Relaxed structures: P4/mcc NbTe4(110) on Pm-3m AuZn(100)

2 cells of NbTe4(110) on 12 of AuZn(100), with [1-10] along [01-1]; the film is strained by −3.4% and −4.1% in the plane and +2.4% along its normal. The learned potential PET-MAD placed the film on the substrate, for up to three pairs of terminations. DFT then relaxed up to 6 Å on each side of the interface, with the rest of the substrate held and the rest of the film rigid, and the same atoms of each slab alone.

The interface (48 Au, 12 Nb, 48 Te and 48 Zn atoms), relaxed in r2SCAN+rVV10:
156
Lattice="-6.2797 6.2797 0 -9.4196 -9.4196 0 0 0 40.32" pbc="T T F"
Au -9.424 -6.282 6.963
Au -6.284 -6.282 6.963
Au -12.564 -3.142 6.963
Au -9.424 -3.142 6.963
Au -6.284 -3.142 6.963
Au -3.144 -3.142 6.963
Au -9.424 -0.003 6.963
Au -6.284 -0.002 6.963
Au -3.144 -0.003 6.963
Au -0.004 -0.002 6.963
Au -6.284 3.137 6.963
Au -3.144 3.137 6.963
Zn -7.852 -7.849 8.376
Zn -10.992 -4.71 8.376
Zn -7.852 -4.71 8.376
Zn -4.713 -4.71 8.376
Zn -10.992 -1.57 8.376
Zn -7.852 -1.57 8.376
Zn -4.713 -1.57 8.376
Zn -1.573 -1.57 8.376
Zn -7.852 1.57 8.376
Zn -4.713 1.57 8.376
Zn -1.573 1.57 8.376
Zn -4.713 4.71 8.376
Au -9.418 -9.416 10.032
Au -12.557 -6.276 10.032
Au -9.418 -6.276 10.032
Au -6.278 -6.276 10.032
Au -12.557 -3.136 10.032
Au -9.418 -3.136 10.032
Au -6.278 -3.136 10.032
Au -3.138 -3.136 10.032
Au -9.418 0.003 10.032
Au -6.278 0.003 10.032
Au -3.138 0.003 10.032
Au -6.278 3.143 10.032
Zn -10.989 -7.847 11.576
Zn -7.849 -7.847 11.576
Zn -14.129 -4.707 11.576
Zn -10.989 -4.707 11.576
Zn -7.849 -4.707 11.576
Zn -4.71 -4.707 11.576
Zn -10.989 -1.567 11.576
Zn -7.849 -1.567 11.576
Zn -4.71 -1.567 11.576
Zn -1.57 -1.567 11.576
Zn -7.849 1.573 11.576
Zn -4.71 1.573 11.576
Au -12.543 -6.214 13.139
Au -12.507 -3.15 13.131
Au -3.178 -3.165 13.085
Au -9.391 -3.118 13.091
Au -9.362 -0.059 13.14
Au -6.283 -0.055 13.146
Au -0.055 0.017 13.082
Au -3.186 0.062 13.132
Au -6.267 3.15 13.098
Au -9.354 -6.294 13.208
Au -6.343 -6.229 13.171
Au -6.25 -3.203 13.256
Zn -1.681 -1.58 14.543
Zn -14.181 -4.6 14.621
Zn -11.009 -1.486 14.625
Zn -7.821 1.546 14.597
Zn -10.825 -4.754 14.728
Zn -14.202 -1.711 14.688
Zn -4.65 -1.551 14.675
Zn -10.919 1.498 14.703
Zn -4.673 1.603 14.652
Zn -1.61 1.6 14.659
Zn -7.964 -4.602 14.794
Zn -7.643 -1.699 14.85
Au -6.486 -6.284 16.088
Au -12.589 -6.12 16.113
Au -12.418 -3.156 16.246
Au -9.559 -2.97 16.225
Au -0.263 -0.142 16.181
Au -6.149 0.115 16.24
Au -9.309 3.077 16.181
Au -6.32 3.171 16.155
Au -9.21 -0.1 16.266
Au -3.067 -0.414 16.761
Au -9.267 -5.543 17.293
Au -7.103 -3.513 17.323
Zn -5.06 -1.999 17.336
Zn -8.183 -7.876 17.415
Zn -10.904 -7.632 17.362
Zn -4.789 -4.678 17.402
Zn -14.183 -4.627 17.586
Zn -11.133 -1.278 17.599
Zn -4.343 1.538 17.587
Zn -7.766 1.579 17.76
Zn -7.653 4.437 18.088
Zn -7.508 -1.115 18.164
Zn -11.578 -5.029 18.258
Zn -6.969 -5.799 18.599
Te -14.263 -2.998 19.723
Te -9.691 1.573 19.721
Te -5.624 2.356 19.683
Te -10.287 -2.421 19.75
Te -1.696 -1.594 20.71
Te -7.242 -0.814 20.813
Te -11.916 -5.451 20.853
Te -6.454 -6.231 21.081
Nb -7.618 1.934 21.742
Nb -5.262 4.318 21.743
Nb -12.279 -2.714 21.828
Nb -9.944 -0.395 21.82
Te -4.878 1.593 22.614
Te -8.771 -8.67 22.678
Te -4.026 -3.924 22.669
Te -9.557 -3.135 22.727
Te -6.962 3.669 23.949
Te -12.972 -4.478 23.998
Te -8.209 0.262 24
Te -11.636 -1.045 24.084
Te -2.689 -0.589 24.345
Te -10.937 -6.471 24.355
Te -7.382 -5.316 24.38
Te -6.218 -1.768 24.352
Te -8.818 -8.583 25.699
Te -4.109 -3.873 25.699
Te -9.506 -3.195 25.697
Te -4.796 1.515 25.697
Nb -9.163 -5.889 26.557
Nb -6.81 -3.534 26.554
Nb -4.453 -1.179 26.557
Nb -2.1 1.176 26.554
Te -6.462 -6.23 27.412
Te -11.859 -5.548 27.413
Te -1.753 -1.521 27.412
Te -7.149 -0.838 27.413
Te -9.753 -7.655 28.789
Te -8.58 -4.118 28.788
Te -5.043 -2.945 28.789
Te -3.871 0.592 28.788
Te -14.051 -3.352 28.93
Te -10.555 -2.138 28.925
Te -9.341 1.357 28.93
Te -5.845 2.572 28.925
Te -6.405 -6.287 30.415
Te -11.915 -5.488 30.407
Te -1.695 -1.577 30.415
Te -7.205 -0.779 30.407
Nb -9.944 -0.389 31.149
Nb -5.234 4.321 31.149
Nb -12.296 -2.743 31.15
Nb -7.586 1.966 31.15
Te -9.709 -2.982 32.385
Te -14.882 -2.515 32.399
Te -4.999 1.728 32.385
Te -10.173 2.195 32.399
Te -13.069 -4.331 33.386
Te -11.518 -1.171 33.393
Te -8.359 0.379 33.386
Te -6.808 3.539 33.393

The strained slab of P4/mcc NbTe4(110) alone (12 Nb and 48 Te atoms), relaxed in r2SCAN+rVV10:
60
Lattice="-6.2797 6.2797 0 -9.4196 -9.4196 0 0 0 26.88" pbc="T T F"
Te -13.846 -3.564 6.612
Te -10.749 -1.951 6.61
Te -9.134 1.145 6.61
Te -6.035 2.755 6.615
Te -12.044 -5.362 7.61
Te -7.337 -0.656 7.609
Te -12.547 -0.15 7.605
Te -7.836 4.556 7.607
Nb -12.297 -2.757 8.843
Nb -9.943 -0.403 8.842
Nb -7.59 1.948 8.844
Nb -5.231 4.308 8.845
Te -8.763 -8.644 9.592
Te -4.053 -3.935 9.592
Te -9.55 -3.147 9.591
Te -4.841 1.562 9.592
Te -12.915 -4.49 11.059
Te -11.676 -1.02 11.057
Te -8.207 0.217 11.058
Te -6.967 3.69 11.057
Te -10.932 -6.478 11.23
Te -7.384 -5.317 11.229
Te -6.223 -1.768 11.23
Te -2.674 -0.607 11.229
Te -8.814 -8.592 12.569
Te -4.104 -3.882 12.569
Te -9.502 -3.204 12.567
Te -4.792 1.506 12.567
Nb -9.159 -5.898 13.427
Nb -6.806 -3.543 13.425
Nb -4.449 -1.188 13.427
Nb -2.096 1.167 13.425
Te -6.458 -6.239 14.283
Te -11.855 -5.557 14.284
Te -1.748 -1.53 14.283
Te -7.145 -0.847 14.284
Te -9.749 -7.664 15.66
Te -8.576 -4.127 15.658
Te -5.039 -2.954 15.66
Te -3.866 0.583 15.658
Te -14.047 -3.361 15.801
Te -10.55 -2.147 15.795
Te -9.337 1.348 15.801
Te -5.841 2.563 15.795
Te -6.4 -6.296 17.286
Te -11.911 -5.497 17.278
Te -1.69 -1.587 17.286
Te -7.201 -0.788 17.278
Nb -12.291 -2.752 18.021
Nb -9.94 -0.398 18.02
Nb -7.582 1.957 18.021
Nb -5.23 4.312 18.02
Te -9.705 -2.991 19.256
Te -14.878 -2.524 19.269
Te -4.995 1.719 19.256
Te -10.168 2.186 19.269
Te -13.064 -4.34 20.257
Te -11.513 -1.18 20.264
Te -8.355 0.37 20.257
Te -6.804 3.53 20.264

The interface (48 Au, 12 Nb, 48 Te and 48 Zn atoms), relaxed in r2SCAN+rVV10:
156
Lattice="-6.2797 6.2797 0 -9.4196 -9.4196 0 0 0 40.32" pbc="T T F"
Zn -7.853 -7.85 7.033
Zn -10.993 -4.711 7.033
Zn -7.853 -4.711 7.033
Zn -4.714 -4.71 7.033
Zn -10.993 -1.571 7.033
Zn -7.853 -1.571 7.033
Zn -4.714 -1.571 7.033
Zn -1.574 -1.571 7.033
Zn -7.853 1.569 7.033
Zn -4.714 1.569 7.033
Zn -1.574 1.569 7.033
Zn -4.714 4.709 7.033
Au -9.422 -6.282 8.406
Au -6.282 -6.282 8.406
Au -12.562 -3.142 8.406
Au -9.422 -3.142 8.406
Au -6.282 -3.142 8.406
Au -3.143 -3.142 8.406
Au -9.422 -0.002 8.406
Au -6.282 -0.002 8.406
Au -3.143 -0.002 8.406
Au -0.003 -0.002 8.406
Au -6.282 3.138 8.406
Au -3.143 3.138 8.406
Zn -7.851 -7.85 10.021
Zn -10.991 -4.71 10.021
Zn -7.851 -4.71 10.021
Zn -4.711 -4.71 10.021
Zn -10.991 -1.57 10.021
Zn -7.851 -1.57 10.021
Zn -4.711 -1.57 10.021
Zn -1.571 -1.57 10.021
Zn -7.851 1.57 10.021
Zn -4.711 1.57 10.021
Zn -1.571 1.57 10.021
Zn -4.711 4.709 10.021
Au -9.422 -6.282 11.555
Au -6.282 -6.282 11.555
Au -12.562 -3.143 11.555
Au -9.422 -3.142 11.555
Au -6.282 -3.142 11.555
Au -3.142 -3.143 11.555
Au -9.422 -0.003 11.555
Au -6.282 -0.003 11.555
Au -3.142 -0.003 11.555
Au -0.002 -0.003 11.555
Au -6.282 3.137 11.555
Au -3.142 3.137 11.555
Zn -11.013 -4.655 13.084
Zn -7.824 -4.739 13.136
Zn -10.944 -1.559 13.11
Zn -7.816 -1.606 13.141
Zn -4.68 -1.604 13.14
Zn -10.912 1.491 13.105
Zn -7.869 1.523 13.112
Zn -4.77 1.592 13.082
Zn -1.596 1.592 13.075
Zn -4.748 4.742 13.121
Zn -7.818 -7.787 13.151
Zn -1.649 -1.613 13.158
Au -6.181 -3.242 14.542
Au -9.503 -6.2 14.588
Au -0.058 0.048 14.558
Au -3.227 0.085 14.587
Au -3.191 3.188 14.571
Au -9.464 -3.153 14.732
Au -12.519 -3.077 14.66
Au -6.269 0.042 14.73
Au -6.351 3.096 14.66
Au -9.299 -0.128 14.764
Au -12.353 -0.018 14.787
Au -9.411 2.904 14.819
Zn -7.922 -7.73 16.088
Zn -1.704 -1.5 16.085
Zn -7.696 -4.782 16.168
Zn -7.595 -1.828 16.232
Zn -4.641 -1.72 16.166
Zn -4.731 4.725 16.159
Zn -11.113 -4.693 16.333
Zn -4.734 1.694 16.335
Zn -1.838 1.833 16.28
Zn -10.892 -1.571 16.499
Zn -7.852 1.457 16.509
Zn -10.69 1.237 16.596
Au -0.256 0.245 17.4
Au -12.778 -3.034 17.599
Au -6.398 3.358 17.595
Au -9.49 -6.221 17.682
Au -3.208 0.074 17.686
Au -9.106 -3.404 17.764
Au -6.03 -3.388 17.761
Au -6.025 -0.317 17.767
Au -6.579 -6.387 17.943
Au -3.038 -2.834 17.95
Au -8.926 -0.505 17.949
Au -3.267 3.268 17.968
Te -11.036 -3.026 19.741
Te -10.455 1.061 19.695
Te -6.382 1.625 19.741
Te -15.137 -3.689 19.796
Te -7.169 -6.904 20.729
Te -2.502 -2.236 20.735
Te -12.726 -6.102 20.754
Te -8.133 -1.274 20.757
Nb -6.019 3.697 21.75
Nb -13.105 -3.388 21.75
Nb -10.806 -0.997 21.778
Nb -8.408 1.4 21.782
Te -9.585 -9.241 22.538
Te -4.881 -4.526 22.643
Te -10.362 -3.739 22.603
Te -5.667 0.954 22.604
Te -13.744 -5.083 23.965
Te -12.509 -1.657 23.974
Te -9.058 -0.35 23.994
Te -7.749 3.103 23.976
Te -11.733 -7.096 24.306
Te -8.217 -5.907 24.301
Te -7.048 -2.361 24.297
Te -3.502 -1.192 24.301
Te -9.637 -9.186 25.66
Te -4.927 -4.477 25.66
Te -10.324 -3.799 25.658
Te -5.614 0.911 25.658
Nb -9.982 -6.492 26.518
Nb -7.629 -4.137 26.515
Nb -5.272 -1.783 26.518
Nb -2.919 0.573 26.515
Te -7.281 -6.834 27.373
Te -12.678 -6.152 27.374
Te -2.571 -2.124 27.373
Te -7.968 -1.442 27.374
Te -9.399 -4.721 28.749
Te -4.689 -0.012 28.749
Te -10.572 -8.259 28.75
Te -5.862 -3.549 28.75
Te -14.869 -3.956 28.891
Te -11.373 -2.741 28.886
Te -10.16 0.754 28.891
Te -6.664 1.969 28.886
Te -7.223 -6.891 30.376
Te -12.734 -6.092 30.368
Te -2.513 -2.181 30.376
Te -8.024 -1.382 30.368
Nb -13.114 -3.347 31.111
Nb -10.762 -0.992 31.11
Nb -8.404 1.363 31.111
Nb -6.053 3.718 31.11
Te -10.528 -3.585 32.346
Te -5.818 1.124 32.346
Te -9.421 -9.398 32.36
Te -4.712 -4.689 32.36
Te -13.887 -4.935 33.347
Te -9.177 -0.225 33.347
Te -12.336 -1.775 33.354
Te -7.626 2.935 33.354
